Relaxed structures: I-42d MgGeP2(101) on F-43m ZnSe(110)

4 cells of MgGeP2(101) on 6 of ZnSe(110), with [010] along [001]; the film is strained by −0.6% and −1.8% in the plane and +1.1% along its normal. The learned potential PET-MAD placed the film on the substrate, for up to three pairs of terminations. DFT then relaxed up to 6 Å on each side of the interface, with the rest of the substrate held and the rest of the film rigid, and the same atoms of each slab alone.

The interface (32 Ge, 32 Mg, 64 P, 60 Se and 60 Zn atoms), relaxed in r2SCAN+rVV10:
248
Lattice="0 11.2894 0 -11.9743 -5.6447 0 0 0 53.76" pbc="T T F"
Se -7.986 -1.288 7.123
Se -3.995 -1.288 7.123
Se -7.986 4.356 7.123
Se -3.995 4.357 7.123
Se -0.003 4.356 7.123
Se -0.003 10.001 7.123
Zn -9.983 -2.409 7.755
Zn -5.992 -2.409 7.755
Zn -9.983 3.236 7.755
Zn -5.992 3.236 7.755
Zn -2 3.236 7.755
Zn -2 8.88 7.755
Zn -7.982 -0.012 9.192
Zn -3.991 -0.012 9.192
Zn -7.982 5.633 9.192
Zn -3.991 5.633 9.192
Zn 0.001 5.633 9.192
Zn 0.001 11.277 9.192
Se -9.979 -4.237 9.293
Se -9.979 1.408 9.293
Se -5.988 1.408 9.293
Se -1.996 1.408 9.293
Se -5.988 7.052 9.293
Se -1.996 7.052 9.293
Se -7.982 -1.393 11.248
Se -3.991 -1.393 11.248
Se -7.982 4.252 11.248
Se -3.991 4.252 11.248
Se 0 4.252 11.248
Se 0 9.897 11.248
Zn -9.977 -2.812 11.291
Zn -5.986 -2.812 11.291
Zn -9.977 2.833 11.291
Zn -5.986 2.833 11.291
Zn -1.994 2.833 11.291
Zn -1.994 8.478 11.291
Se -9.979 -4.234 13.261
Zn -7.983 0 13.261
Zn -3.991 0 13.261
Zn 0 0 13.261
Se -9.979 1.411 13.261
Se -5.987 1.411 13.261
Se -1.996 1.411 13.261
Zn -7.983 5.645 13.261
Zn -3.991 5.645 13.261
Zn 0 5.645 13.261
Se -5.987 7.056 13.261
Se -1.996 7.056 13.261
Zn -9.979 -2.822 15.257
Zn -5.987 -2.822 15.257
Se -7.983 -1.411 15.257
Se -3.991 -1.411 15.257
Zn -9.979 2.822 15.257
Zn -5.987 2.822 15.257
Zn -1.996 2.822 15.257
Se -7.983 4.234 15.257
Se -3.991 4.234 15.257
Se 0 4.234 15.257
Zn -1.996 8.467 15.257
Se 0 9.878 15.257
Se -9.979 -4.234 17.253
Zn -7.983 0 17.253
Zn -3.991 0 17.253
Zn 0 0 17.253
Se -9.979 1.411 17.253
Se -5.987 1.411 17.253
Se -1.996 1.411 17.253
Zn -7.983 5.645 17.253
Zn -3.991 5.645 17.253
Zn 0 5.645 17.253
Se -5.987 7.056 17.253
Se -1.996 7.056 17.253
Zn -9.979 -2.822 19.248
Zn -5.987 -2.822 19.248
Se -7.983 -1.411 19.248
Se -3.991 -1.411 19.248
Zn -9.979 2.822 19.248
Zn -5.987 2.822 19.248
Zn -1.996 2.822 19.248
Se -7.983 4.234 19.248
Se -3.991 4.234 19.248
Se 0 4.234 19.248
Zn -1.996 8.467 19.248
Se 0 9.878 19.248
Se -10.039 -4.248 21.206
Zn -3.982 0.003 21.236
Zn -7.964 0.061 21.164
Se -10.019 1.385 21.234
Se -5.95 1.436 21.228
Zn -8.01 5.706 21.182
Se -5.958 7 21.182
Se -1.977 7.048 21.245
Se -2.001 1.445 21.28
Zn -3.956 5.584 21.334
Zn -0.016 5.587 21.307
Zn -0.038 11.252 21.303
Se -8.004 -1.591 22.994
Se -8.025 4.116 22.997
Zn -10.093 -2.848 23.186
Se -3.994 -1.485 23.186
Zn -10.066 2.809 23.221
Zn -5.894 2.951 23.178
Zn -5.96 8.344 23.199
Zn -1.915 8.494 23.202
Zn -2.027 2.898 23.264
Se -11.958 4.35 23.434
Se -0.008 4.316 23.435
Se -3.957 4.383 23.495
Zn -8.101 0.249 24.383
Se -6.109 1.345 24.996
Zn -8.265 5.331 25.009
Zn -4.186 -0.085 25.145
Se -6.229 6.816 25.079
Se -9.848 -4.127 25.21
Se -9.849 1.522 25.3
Se -2.084 1.467 25.255
Se -1.879 7.256 25.284
Zn -11.897 -5.338 25.512
Zn -11.84 0.169 25.537
Zn -4.011 6.064 25.734
P -8.368 3.895 26.914
Mg -7.775 -3.53 26.951
Mg -1.579 3.193 27.096
Mg -1.739 9.12 27.14
P -4.042 -1.057 27.242
Mg -7.476 1.48 27.26
P -11.707 -0.765 27.732
P -11.915 5.194 27.814
P -5.364 2.588 27.987
P -5.413 8.616 27.968
Ge -9.682 -2.014 28.209
Ge -3.983 6.561 28.24
Ge -10.07 3.991 28.406
P -7.891 5.202 28.688
Ge -4.107 0.805 28.772
P -8.087 -0.379 28.989
P -2.135 7.712 29.099
P -2.229 2.106 29.176
Ge -0.273 6.456 29.505
Ge -0.297 0.995 29.688
Ge -6.11 3.893 29.725
Ge -6.291 -1.597 29.864
P -10.534 2.382 30.011
P -10.481 -3.244 30.095
P -4.501 5.434 30.211
P -4.542 -0.378 30.647
Mg -8.645 6.588 30.889
Mg -2.539 9.403 30.943
Mg -8.621 1.029 30.959
Mg -2.617 3.891 30.959
P -6.85 -3.063 31.567
P -0.702 -0.283 31.597
P -6.836 2.676 31.558
P -0.653 5.363 31.571
Mg -10.817 -1.892 32.191
Mg -10.843 3.755 32.178
Mg -4.945 6.737 32.273
Mg -5.031 1.203 32.429
P -8.955 -0.398 33.028
P -2.968 2.425 33.028
P -8.955 5.247 33.028
P -2.968 8.069 33.028
Ge -7.193 -1.814 33.504
Ge -1.206 1.008 33.504
Ge -7.193 3.83 33.504
Ge -1.206 6.653 33.504
P -11.343 -3.381 34.144
P -5.356 -0.559 34.144
P -11.343 2.264 34.144
P -5.356 5.086 34.144
Ge -9.512 1.006 34.788
Ge -3.525 3.828 34.788
Ge -9.512 6.65 34.788
Ge -3.525 9.473 34.788
P -7.75 -3.219 35.261
P -1.763 -0.396 35.261
P -7.75 2.426 35.261
P -1.763 5.248 35.261
Mg -11.828 -1.825 36.065
Mg -5.841 0.997 36.065
Mg -11.828 3.819 36.065
Mg -5.841 6.642 36.065
P -9.988 -0.233 36.697
P -4.001 2.589 36.697
P -9.988 5.411 36.697
P -4.001 8.234 36.697
Mg -8.143 -1.823 37.328
Mg -2.156 0.999 37.328
Mg -8.143 3.822 37.328
Mg -2.156 6.644 37.328
P -6.231 -0.398 38.132
P -0.244 2.425 38.132
P -6.231 5.247 38.132
P -0.244 8.069 38.132
Ge -10.456 -4.637 38.608
Ge -4.469 -1.814 38.608
Ge -10.456 1.008 38.608
Ge -4.469 3.83 38.608
P -8.619 -3.381 39.248
P -2.632 -0.559 39.248
P -8.619 2.264 39.248
P -2.632 5.086 39.248
Ge -6.788 1.006 39.892
Ge -0.801 3.828 39.892
Ge -6.788 6.65 39.892
Ge -0.801 9.473 39.892
P -11.013 -0.396 40.365
P -5.026 2.426 40.365
P -11.013 5.248 40.365
P -5.026 8.071 40.365
Mg -9.104 -1.825 41.169
Mg -3.116 0.997 41.169
Mg -9.104 3.819 41.169
Mg -3.116 6.642 41.169
P -7.179 -0.295 41.812
P -1.192 8.172 41.812
P -1.314 2.65 41.862
P -7.301 5.472 41.862
Mg -11.45 -4.706 42.451
Mg -5.34 -1.874 42.451
Mg -11.327 0.948 42.451
Mg -5.463 3.761 42.451
P -3.337 -0.454 43.083
P -9.324 2.368 43.083
P -9.698 -3.081 43.34
P -3.711 5.386 43.34
Ge -7.639 0.979 43.702
Ge -1.652 9.446 43.702
Ge -1.92 3.928 43.767
Ge -7.907 6.75 43.767
P -0.114 5.24 44.433
P -6.101 8.062 44.433
P -5.687 2.027 44.553
P -11.674 4.849 44.553
Ge -3.661 0.747 44.985
Ge -9.648 3.57 44.985
Ge -10.346 -1.779 45.297
Ge -4.359 6.688 45.297
Mg -11.821 -4.065 45.511
Mg -5.834 4.402 45.511
P -2.225 2.496 45.601
P -8.212 5.318 45.601
P -8.673 -0.01 45.676
P -2.686 8.457 45.676
Mg -6.21 -1.187 45.914
Mg -0.223 7.28 45.914
P -3.692 -1.043 46.642
P -9.679 1.78 46.642

The strained slab of I-42d MgGeP2(101) alone (32 Ge, 32 Mg and 64 P atoms), relaxed in r2SCAN+rVV10:
128
Lattice="0 11.2894 0 -11.9743 -5.6447 0 0 0 33.6" pbc="T T F"
P -4.317 -1.087 6.899
P -10.304 1.736 6.9
Mg -7.854 1.26 7.584
Mg -1.867 9.727 7.583
Mg -1.792 4.568 7.736
Mg -7.78 7.389 7.735
P -5.675 2.5 7.792
P -11.663 5.323 7.791
P -11.262 -0.024 7.938
P -5.275 8.442 7.938
Ge -9.678 -1.952 8.284
Ge -3.69 6.515 8.284
Ge -4.195 0.813 8.488
Ge -10.182 3.636 8.488
P -2.187 2.221 8.836
P -8.174 5.043 8.836
P -7.992 -0.6 9.227
P -2.005 7.867 9.227
Ge -0.258 1.059 9.592
Ge -6.245 3.882 9.593
Ge -6.115 -1.752 9.928
Ge -0.127 6.715 9.928
P -10.534 -3.114 10.156
P -4.547 5.354 10.156
P -4.454 -0.298 10.487
P -10.44 2.525 10.487
Mg -2.708 3.735 10.941
Mg -8.695 6.557 10.941
Mg -8.513 1.018 11.093
Mg -2.526 9.486 11.093
P -0.745 -0.123 11.59
P -6.732 2.699 11.59
P -6.782 -3.139 11.669
P -0.795 5.328 11.669
Mg -10.872 -1.842 12.292
Mg -4.885 6.625 12.292
Mg -4.986 1.129 12.422
Mg -10.973 3.952 12.422
P -8.963 -0.4 13.104
P -2.975 2.422 13.104
P -8.963 5.245 13.104
P -2.975 8.067 13.104
Ge -7.201 -1.817 13.581
Ge -1.214 1.006 13.581
Ge -7.201 3.828 13.581
Ge -1.214 6.65 13.581
P -11.351 -3.383 14.22
P -5.363 -0.561 14.22
P -11.351 2.261 14.22
P -5.363 5.084 14.22
Ge -9.52 1.003 14.865
Ge -3.533 3.826 14.865
Ge -9.52 6.648 14.865
Ge -3.533 9.47 14.865
P -7.758 -3.221 15.338
P -1.771 -0.399 15.338
P -7.758 2.424 15.338
P -1.771 5.246 15.338
Mg -11.835 -1.828 16.141
Mg -5.848 0.995 16.141
Mg -11.835 3.817 16.141
Mg -5.848 6.639 16.141
P -9.995 -0.236 16.774
P -4.008 2.587 16.774
P -9.995 5.409 16.774
P -4.008 8.231 16.774
Mg -8.15 -1.825 17.405
Mg -2.163 0.997 17.405
Mg -8.15 3.819 17.405
Mg -2.163 6.642 17.405
P -6.238 -0.4 18.208
P -0.251 2.422 18.208
P -6.238 5.245 18.208
P -0.251 8.067 18.208
Ge -10.464 -4.639 18.685
Ge -4.476 -1.817 18.685
Ge -10.464 1.006 18.685
Ge -4.476 3.828 18.685
P -8.626 -3.383 19.324
P -2.639 -0.561 19.324
P -8.626 2.261 19.324
P -2.639 5.084 19.324
Ge -6.796 1.003 19.969
Ge -0.809 3.826 19.969
Ge -6.796 6.648 19.969
Ge -0.809 9.47 19.969
P -11.021 -0.399 20.442
P -5.034 2.424 20.442
P -11.021 5.246 20.442
P -5.034 8.068 20.442
Mg -9.111 -1.828 21.245
Mg -3.124 0.995 21.245
Mg -9.111 3.817 21.245
Mg -3.124 6.639 21.245
P -7.187 -0.297 21.888
P -1.321 2.647 21.938
P -7.309 5.47 21.938
P -1.199 8.17 21.888
Mg -11.457 -4.708 22.528
Mg -5.347 -1.876 22.527
Mg -11.335 0.946 22.527
Mg -5.47 3.759 22.528
P -3.345 -0.457 23.159
P -9.332 2.366 23.159
P -9.705 -3.084 23.417
P -3.718 5.384 23.417
Ge -7.647 0.976 23.779
Ge -1.928 3.925 23.843
Ge -7.915 6.748 23.843
Ge -1.66 9.443 23.779
P -0.121 5.238 24.51
P -6.108 8.06 24.51
P -5.694 2.025 24.629
P -11.681 4.847 24.629
Ge -3.668 0.745 25.061
Ge -9.655 3.567 25.061
Ge -10.353 -1.781 25.373
Ge -4.366 6.686 25.373
Mg -11.829 -4.067 25.587
Mg -5.841 4.4 25.587
P -2.232 2.493 25.677
P -8.219 5.316 25.677
P -8.681 -0.012 25.753
P -2.693 8.455 25.753
Mg -6.217 -1.189 25.991
Mg -0.23 7.278 25.991
P -3.699 -1.045 26.719
P -9.686 1.777 26.719
